Relaxed structures: I4/mmm Ca4P2O(001) on F-43m YNiBi(110)

3 cells of Ca4P2O(001) on 2 of YNiBi(110), with [010] along [1-10]; the film is strained by +1.4% and −4.4% in the plane and +0.9% along its normal. The learned potential PET-MAD placed the film on the substrate, for up to three pairs of terminations. DFT then relaxed up to 6 Å on each side of the interface, with the rest of the substrate held and the rest of the film rigid, and the same atoms of each slab alone.

The interface (20 Bi, 36 Ca, 20 Ni, 9 O, 18 P and 20 Y atoms), relaxed in r2SCAN+rVV10:
123
Lattice="4.5449 0 0 0 12.855 0 0 0 57.6" pbc="T T F"
Bi 2.272 0.04 7.061
Bi 2.272 6.468 7.061
Y 2.27 3.206 7.232
Y 2.27 9.633 7.232
Ni 4.541 1.529 7.386
Ni 4.541 7.956 7.386
Ni 2.272 4.821 9.439
Y 4.544 6.426 9.449
Ni 2.272 11.249 9.439
Y 4.544 12.854 9.449
Bi 4.542 3.231 9.469
Bi 4.542 9.659 9.469
Bi 2.272 0 11.746
Ni 0 1.607 11.746
Y 2.272 3.214 11.746
Bi 2.272 6.427 11.746
Ni 0 8.034 11.746
Y 2.272 9.641 11.746
Y 0 0 14.019
Bi 0 3.214 14.019
Ni 2.272 4.821 14.019
Y 0 6.427 14.019
Bi 0 9.641 14.019
Ni 2.272 11.248 14.019
Bi 2.272 0 16.291
Ni 0 1.607 16.291
Y 2.272 3.214 16.291
Bi 2.272 6.427 16.291
Ni 0 8.034 16.291
Y 2.272 9.641 16.291
Y 0 0 18.564
Bi 0 3.214 18.564
Ni 2.272 4.821 18.564
Y 0 6.427 18.564
Bi 0 9.641 18.564
Ni 2.272 11.248 18.564
Bi 2.272 0 20.836
Ni 0 1.607 20.836
Y 2.272 3.214 20.836
Bi 2.272 6.427 20.836
Ni 0 8.034 20.836
Y 2.272 9.641 20.836
Bi 0.001 3.204 23.074
Ni 2.273 4.839 23.075
Y 0.001 6.42 23.124
Bi 0.001 9.635 23.121
Ni 2.273 11.246 23.108
Y 0.001 12.834 23.125
Ni 0.002 1.565 25.35
Y 2.274 3.223 25.298
Bi 2.275 0.041 25.433
Bi 2.274 6.506 25.402
Ni 0.001 8.016 25.369
Y 2.273 9.667 25.41
Ni 2.275 4.796 27.384
Bi 0.003 3.255 27.507
Ni 2.277 11.271 27.563
Y 0.005 0.124 27.843
Y 0.003 6.323 27.799
Bi 0.003 9.654 27.78
Ca 2.28 3.293 30.028
Ca 2.28 8.017 30.271
Ca 2.28 11.73 30.379
P 0.009 5.739 30.62
P 0.009 1.064 30.674
P 0.009 9.864 31.079
O 2.281 3.404 32.46
Ca 0.009 3.41 32.682
Ca 2.281 5.564 32.695
Ca 2.281 1.257 32.788
Ca 0.009 7.699 32.914
O 2.281 7.689 32.918
Ca 2.281 9.835 33.047
Ca 0.009 11.976 32.963
O 2.281 11.989 33.01
P 0.009 1.267 34.944
P 0.009 5.552 34.944
P 0.009 9.837 34.944
Ca 2.281 3.41 35.503
Ca 2.281 7.695 35.503
Ca 2.281 11.98 35.503
Ca 0.009 1.268 37.819
Ca 0.009 5.553 37.819
Ca 0.009 9.838 37.819
P 2.282 3.411 38.378
P 2.282 7.696 38.378
P 2.282 11.981 38.378
O 0.009 1.268 40.449
Ca 2.282 1.268 40.45
Ca 0.009 3.41 40.448
O 0.009 5.553 40.449
Ca 2.282 5.553 40.45
Ca 0.009 7.695 40.448
O 0.009 9.838 40.449
Ca 2.282 9.838 40.45
Ca 0.009 11.98 40.448
P 2.281 3.41 42.52
P 2.281 7.695 42.52
P 2.281 11.98 42.52
Ca 0.009 1.267 43.079
Ca 0.009 5.552 43.079
Ca 0.009 9.837 43.079
Ca 2.281 3.41 45.394
Ca 2.281 7.695 45.394
Ca 2.281 11.98 45.394
P 0.009 1.268 45.954
P 0.009 5.553 45.954
P 0.009 9.838 45.954
Ca 2.279 1.266 48.021
Ca 2.279 5.551 48.021
Ca 2.279 9.836 48.021
Ca 0.006 3.407 48.061
O 2.281 3.409 48.102
Ca 0.006 7.692 48.061
O 2.281 7.694 48.102
Ca 0.006 11.977 48.061
O 2.281 11.979 48.102
P 0.003 1.265 50.128
P 0.003 5.55 50.128
P 0.003 9.835 50.128
Ca 2.284 3.415 50.581
Ca 2.284 7.7 50.581
Ca 2.284 11.985 50.581

The strained slab of I4/mmm Ca4P2O(001) alone (36 Ca, 9 O and 18 P atoms), relaxed in r2SCAN+rVV10:
63
Lattice="4.5449 0 0 0 12.855 0 0 0 33.6" pbc="T T F"
Ca 2.287 3.417 6.689
Ca 2.288 7.704 6.689
Ca 2.287 11.987 6.69
P 0.014 1.275 7.136
P 0.014 5.558 7.136
P 0.014 9.845 7.136
O 2.287 3.417 9.141
O 2.287 7.702 9.133
O 2.287 11.987 9.136
Ca 2.286 1.275 9.234
Ca 0.014 3.417 9.189
Ca 2.286 5.56 9.231
Ca 0.015 7.702 9.186
Ca 2.286 9.845 9.234
Ca 0.014 11.987 9.186
P 0.015 1.275 11.297
P 0.015 5.56 11.297
P 0.015 9.845 11.297
Ca 2.288 3.417 11.856
Ca 2.288 7.702 11.856
Ca 2.288 11.988 11.856
Ca 0.015 1.275 14.172
Ca 0.015 5.56 14.172
Ca 0.015 9.845 14.172
P 2.288 3.418 14.731
P 2.288 7.703 14.731
P 2.288 11.988 14.731
O 0.015 1.275 16.802
Ca 2.288 1.275 16.803
Ca 0.015 3.418 16.801
O 0.015 5.56 16.802
Ca 2.288 5.56 16.803
Ca 0.015 7.703 16.801
O 0.015 9.845 16.802
Ca 2.288 9.845 16.803
Ca 0.015 11.988 16.801
P 2.287 3.417 18.873
P 2.287 7.702 18.873
P 2.287 11.987 18.873
Ca 0.015 1.275 19.431
Ca 0.015 5.56 19.431
Ca 0.015 9.845 19.431
Ca 2.287 3.418 21.747
Ca 2.287 7.703 21.747
Ca 2.287 11.988 21.747
P 0.015 1.276 22.306
P 0.015 5.561 22.306
P 0.015 9.846 22.306
Ca 2.285 1.274 24.374
Ca 0.012 3.415 24.414
Ca 2.285 5.559 24.374
Ca 0.012 7.7 24.414
Ca 2.285 9.844 24.374
Ca 0.012 11.985 24.414
O 2.287 3.416 24.455
O 2.287 7.701 24.455
O 2.287 11.986 24.455
P 0.009 1.273 26.481
P 0.009 5.558 26.481
P 0.009 9.843 26.481
Ca 2.29 3.422 26.934
Ca 2.29 7.707 26.934
Ca 2.29 11.992 26.934
